Relaxed surfaces of N2NbTi (P63/mmc)

Miller indices refer to the conventional cell with roughly a = 3.0 Å, c = 10.4 Å. A slab's termination, or an adsorbate's site, needn't be the most stable one. Unless it was free, the lattice is the bulk crystal's, which may come from another functional.

A (10-10) slab (16 N, 8 Nb and 8 Ti atoms, net moment 0.6 μB), relaxed in r2SCAN:
32
Lattice="2.9901 0 0 0 10.4311 0 0 0 26.0012" pbc="T T F"
Nb 1.495 2.608 7.621
N 0 1.226 8.292
N 0 3.989 8.292
Ti 1.495 0.074 9.238
Ti 1.495 5.141 9.237
N 0 6.417 9.918
N 0 9.23 9.917
Nb 0 2.608 10.07
Nb 1.495 7.823 10.712
N 1.495 1.227 10.875
N 1.495 3.989 10.875
Ti 0 5.24 11.75
Ti 0 10.407 11.75
N 1.495 6.475 12.527
N 1.495 9.172 12.527
Nb 1.495 2.608 12.657
Nb 0 7.823 13.345
N 0 1.259 13.474
N 0 3.956 13.474
Ti 1.495 0.024 14.251
Ti 1.495 5.191 14.251
N 0 6.442 15.127
N 0 9.204 15.126
Nb 0 2.608 15.289
Nb 1.495 7.823 15.931
N 1.495 1.201 16.084
N 1.495 4.014 16.084
Ti 0 5.29 16.764
Ti 0 10.357 16.763
N 1.495 6.442 17.709
N 1.495 9.205 17.709
Nb 0 7.824 18.381

A (10-11) slab (20 N, 10 Nb and 10 Ti atoms), relaxed in r2SCAN with the first 16 atoms held:
40
Lattice="2.9901 0 0 1.495 10.7477 0 0 0 28.2726" pbc="T T F"
N 1.495 10.285 11.756
N 1.495 4.808 12.175
Ti 2.99 8.876 12.296
N 2.99 2.197 12.416
N 1.495 7.467 12.835
Nb 2.99 5.929 13.343
Ti 1.495 3.19 13.552
Nb 2.99 0.451 13.762
N 2.99 9.661 14.27
N 2.99 4.184 14.688
Ti 1.495 8.252 14.809
N 1.495 1.573 14.93
N 2.99 6.843 15.349
Nb 1.495 5.305 15.856
Ti 2.99 2.566 16.066
Nb 2.99 10.575 16.275
N 2.99 3.42 7.659
Ti 1.495 4.219 8.536
Nb 2.99 1.724 8.869
N 1.495 0.158 9.209
N 2.99 5.418 9.697
Ti 1.495 9.563 9.878
N 1.495 2.821 9.978
N 2.99 8.154 10.273
Nb 1.495 6.608 10.764
Ti 2.99 3.857 11.044
Nb 1.495 1.082 11.287
N 1.495 9.041 16.735
N 1.495 3.495 17.213
Ti 2.99 7.671 17.369
N 2.99 0.924 17.482
N 1.495 6.219 17.865
Nb 2.99 4.66 18.322
Ti 1.495 1.923 18.666
Nb 1.495 9.8 18.702
N 2.99 8.391 19.446
N 2.99 2.899 19.737
Ti 1.495 6.983 19.729
N 2.99 5.607 20.36
Nb 1.495 4.088 20.697

A (10-13) slab (40 N, 20 Nb and 20 Ti atoms, net moment 1.9 μB), relaxed in r2SCAN:
80
Lattice="5.9802 0 0 1.495 13.006 0 0 0 25.1641" pbc="T T F"
Ti 5.981 4.226 7.686
N 5.98 2.271 8.084
N 2.99 2.047 8.195
N 2.99 8.552 8.193
N 5.98 8.574 8.189
Nb 1.479 7.009 8.438
Nb 4.5 7.003 8.437
N 2.986 11.501 8.442
N 5.983 11.5 8.447
Ti 4.484 9.947 8.491
Ti 1.494 9.979 8.495
Nb 2.991 0.036 8.724
Nb 5.98 0.126 8.717
N 1.461 4.732 8.823
N 4.519 4.73 8.823
Ti 1.562 2.611 9.288
Ti 4.418 2.611 9.287
N 1.489 0.645 10.152
N 4.491 0.646 10.154
Nb 2.99 5.201 10.296
Nb 5.98 5.238 10.388
Ti 2.99 8.335 10.389
Ti 5.98 8.337 10.36
N 1.502 6.836 10.526
N 4.478 6.835 10.526
N 1.494 9.903 10.501
N 4.485 9.9 10.502
Nb 2.986 11.518 10.694
Nb 5.984 11.517 10.696
N 2.99 3.111 10.883
N 5.98 3.114 10.932
Ti 2.989 1.138 11.518
Ti 5.982 1.161 11.52
N 1.495 12.096 12.208
N 4.485 12.093 12.207
Nb 1.497 3.707 12.421
Nb 4.483 3.707 12.421
N 2.99 5.296 12.544
N 5.98 5.289 12.582
Ti 1.495 6.819 12.582
Ti 4.485 6.819 12.582
N 2.99 8.35 12.582
N 5.98 8.343 12.62
Nb 1.493 9.932 12.743
Nb 4.487 9.932 12.743
N 1.496 1.542 12.956
N 4.485 1.546 12.957
Ti 2.988 12.478 13.644
Ti 5.982 12.5 13.647
N 2.99 10.524 14.232
N 5.98 10.528 14.281
Nb 2.987 2.121 14.468
Nb 5.985 2.121 14.47
N 1.488 6.803 14.638
N 4.493 6.804 14.638
N 1.496 3.735 14.663
N 4.485 3.739 14.663
Ti 2.99 5.302 14.804
Ti 5.98 5.303 14.775
Nb 2.99 8.401 14.776
Nb 5.98 8.438 14.868
N 1.501 12.993 15.013
N 4.479 12.992 15.01
Ti 1.428 11.027 15.876
Ti 4.552 11.027 15.877
N 1.53 8.906 16.341
N 4.451 8.908 16.341
Nb 1.496 0.506 16.447
Nb 4.485 0.596 16.44
N 2.987 2.139 16.718
N 5.984 2.137 16.722
Ti 1.496 3.659 16.669
Ti 4.486 3.691 16.673
Nb 1.511 6.63 16.727
Nb 4.47 6.635 16.727
N 2.991 5.064 16.975
N 5.981 5.087 16.971
N 5.981 11.591 16.969
N 2.99 11.367 17.08
Ti 2.989 9.413 17.478

A (20-21) slab (32 N, 16 Nb and 16 Ti atoms, net moment 0.1 μB), relaxed in r2SCAN with the first 28 atoms held:
64
Lattice="2.9901 0 0 1.495 21.0222 0 0 0 26.8177" pbc="T T F"
N 1.495 13.767 11.245
Nb 1.495 1.844 11.504
Ti 2.99 9.714 11.611
Nb 1.495 17.584 11.718
N 1.495 5.66 11.978
N 2.99 0.378 12.192
N 1.495 8.379 12.315
Ti 2.99 14.889 12.254
N 2.99 3.097 12.53
Nb 1.495 12.195 12.789
Ti 2.99 20.065 12.896
Nb 2.99 6.913 13.003
N 1.495 16.012 13.263
Ti 1.495 4.219 13.539
N 2.99 10.73 13.477
N 1.495 18.73 13.6
N 2.99 13.448 13.814
Nb 2.99 1.525 14.074
Ti 1.495 9.395 14.181
Nb 2.99 17.265 14.288
N 2.99 5.341 14.548
N 1.495 0.059 14.762
Ti 1.495 14.571 14.824
N 2.99 8.06 14.885
N 1.495 2.778 15.099
Nb 2.99 11.876 15.359
Ti 1.495 19.746 15.466
Nb 1.495 6.594 15.573
N 2.99 3.736 7.646
Nb 1.495 12.814 7.849
N 2.99 11.351 8.335
Ti 1.495 4.631 8.423
N 2.99 14.115 8.686
Nb 2.99 2.186 9.044
Ti 1.495 10.083 9.133
N 2.99 5.957 9.435
N 1.495 0.664 9.573
N 2.99 8.733 9.691
Ti 1.495 15.147 9.783
N 1.495 3.418 10.02
Nb 2.99 12.509 10.258
Nb 1.495 7.254 10.359
Ti 1.495 20.443 10.413
N 2.99 16.303 10.666
N 1.495 11.036 10.896
Ti 2.99 4.582 10.967
N 2.99 19.103 11.023
N 2.99 15.677 15.838
N 1.495 10.377 16.063
Ti 2.99 3.907 16.184
N 2.99 18.415 16.176
N 1.495 13.162 16.413
Nb 1.495 1.082 16.577
Ti 2.99 9.047 16.642
Nb 1.495 16.947 16.817
N 1.495 5.01 17.151
Ti 2.99 14.311 17.304
N 1.495 7.782 17.466
N 1.495 20.766 17.451
Ti 2.99 19.404 17.933
Nb 2.99 6.308 17.975
N 1.495 15.346 18.391
N 1.495 18.109 18.731
Nb 2.99 16.642 19.23
